Relaxed surfaces of TbRu2Al2B (P4/mmm)

Miller indices refer to the conventional cell with roughly a = 4.2 Å, c = 5.5 Å. A slab's termination, or an adsorbate's site, needn't be the most stable one. Unless it was free, the lattice is the bulk crystal's, which may come from another functional.

A (001) slab (4 Al, 2 B, 4 Ru and 2 Tb atoms), relaxed in RPBE with the first 7 atoms held:
12
Lattice="4.2161 0 0 0 4.2161 0 0 0 25.0883" pbc="T T F"
Tb 0 0 6.705
Al 2.108 2.108 7.641
B 0 0 9.196
Ru 2.108 0 9.196
Ru 0 2.108 9.196
Al 2.108 2.108 10.636
Tb 0 0 11.953
Al 2.108 2.108 13.231
Ru 2.108 0 14.63
Ru 0 2.108 14.63
B 0 0 14.847
Al 2.108 2.108 16.012

A (001) slab (4 Al, 2 B, 4 Ru and 2 Tb atoms), relaxed in RPBE with the first 7 atoms held:
12
Lattice="4.2161 0 0 0 4.2161 0 0 0 25.0883" pbc="T T F"
Al 2.108 2.108 6.544
B 0 0 7.72
Ru 2.108 0 7.931
Ru 0 2.108 7.931
Al 2.108 2.108 9.319
Tb 0 0 10.636
Al 2.108 2.108 11.953
B 0 0 13.277
Ru 2.108 0 13.443
Ru 0 2.108 13.443
Al 2.108 2.108 14.975
Tb 0 0 15.844

A (001) slab with C added as an adsorbate (8 Al, 4 B, 1 C, 8 Ru and 4 Tb atoms), relaxed in RPBE with the first 14 atoms held:
25
Lattice="4.2161 4.2161 0 -4.2161 4.2161 0 0 0 25.0883" pbc="T T F"
Al -2.108 2.108 6.544
Al 2.108 2.108 6.544
B 0 0 7.72
B 0 4.216 7.72
Ru 0 2.108 7.931
Ru -2.108 4.216 7.931
Ru 2.108 4.216 7.931
Ru 0 6.324 7.931
Al -2.108 2.108 9.319
Al 2.108 2.108 9.319
Tb 0 0 10.636
Tb 0 4.216 10.636
Al -2.108 2.108 11.953
Al 2.108 2.108 11.953
B 0 0.007 13.265
B 0 4.209 13.265
Ru 0 2.108 13.434
Ru -2.108 4.216 13.443
Ru 2.108 4.216 13.443
Ru 0 6.324 13.401
Al -1.968 6.325 14.976
Al 1.968 6.325 14.976
C 0 6.324 15.687
Tb 0 0.126 15.87
Tb 0 4.09 15.87

A (001) slab with C added as an adsorbate (8 Al, 4 B, 1 C, 8 Ru and 4 Tb atoms), relaxed in RPBE with the first 14 atoms held:
25
Lattice="4.2161 4.2161 0 -4.2161 4.2161 0 0 0 25.0883" pbc="T T F"
Al -2.108 2.108 6.544
Al 2.108 2.108 6.544
B 0 0 7.72
B 0 4.216 7.72
Ru 0 2.108 7.931
Ru -2.108 4.216 7.931
Ru 2.108 4.216 7.931
Ru 0 6.324 7.931
Al -2.108 2.108 9.319
Al 2.108 2.108 9.319
Tb 0 0 10.636
Tb 0 4.216 10.636
Al -2.108 2.108 11.953
Al 2.108 2.108 11.953
B 0.001 0.011 13.388
Ru 0.009 2.119 13.374
Ru -2.108 4.233 13.358
B -0.001 4.227 13.388
Ru 2.108 4.225 13.38
Ru -0.009 6.336 13.374
Al 2.108 2.17 14.905
Al 2.108 6.254 14.878
Tb -4.005 4.096 16.037
Tb -0.211 4.096 16.037
C -2.108 2.93 16.605

A (001) slab with O added as an adsorbate (8 Al, 4 B, 1 O, 8 Ru and 4 Tb atoms), relaxed in RPBE with the first 14 atoms held:
25
Lattice="4.2161 4.2161 0 -4.2161 4.2161 0 0 0 25.0883" pbc="T T F"
Al -2.108 2.108 6.544
Al 2.108 2.108 6.544
B 0 0 7.72
B 0 4.216 7.72
Ru 0 2.108 7.931
Ru -2.108 4.216 7.931
Ru 2.108 4.216 7.931
Ru 0 6.324 7.931
Al -2.108 2.108 9.319
Al 2.108 2.108 9.319
Tb 0 0 10.636
Tb 0 4.216 10.636
Al -2.108 2.108 11.953
Al 2.108 2.108 11.953
B -0.001 4.214 13.292
B 0.001 8.43 13.292
Ru 2.108 4.24 13.403
Ru -0.002 2.106 13.482
Ru -2.108 4.199 13.455
Ru 0.002 6.322 13.482
Al -2.108 6.214 14.857
Al -2.108 2.166 15.019
Tb 0.27 4.042 15.892
Tb 3.946 4.042 15.892
O 2.108 2.873 16.501

A (001) slab with O added as an adsorbate (8 Al, 4 B, 1 O, 8 Ru and 4 Tb atoms), relaxed in RPBE with the first 14 atoms held:
25
Lattice="4.2161 4.2161 0 -4.2161 4.2161 0 0 0 25.0883" pbc="T T F"
Al -2.108 2.108 6.544
Al 2.108 2.108 6.544
B 0 0 7.72
B 0 4.216 7.72
Ru 0 2.108 7.931
Ru -2.108 4.216 7.931
Ru 2.108 4.216 7.931
Ru 0 6.324 7.931
Al -2.108 2.108 9.319
Al 2.108 2.108 9.319
Tb 0 0 10.636
Tb 0 4.216 10.636
Al -2.108 2.108 11.953
Al 2.108 2.108 11.953
B 0.003 0.003 13.325
B -0.001 4.216 13.253
Ru 2.11 4.232 13.438
Ru 0.016 6.326 13.438
Ru -0.009 2.112 13.472
Ru -2.104 4.207 13.472
Al 2.054 2.054 14.852
Al -2.081 2.135 15.026
Tb 0.048 4.265 15.822
Tb 3.977 3.977 15.953
O 2.489 2.489 16.555
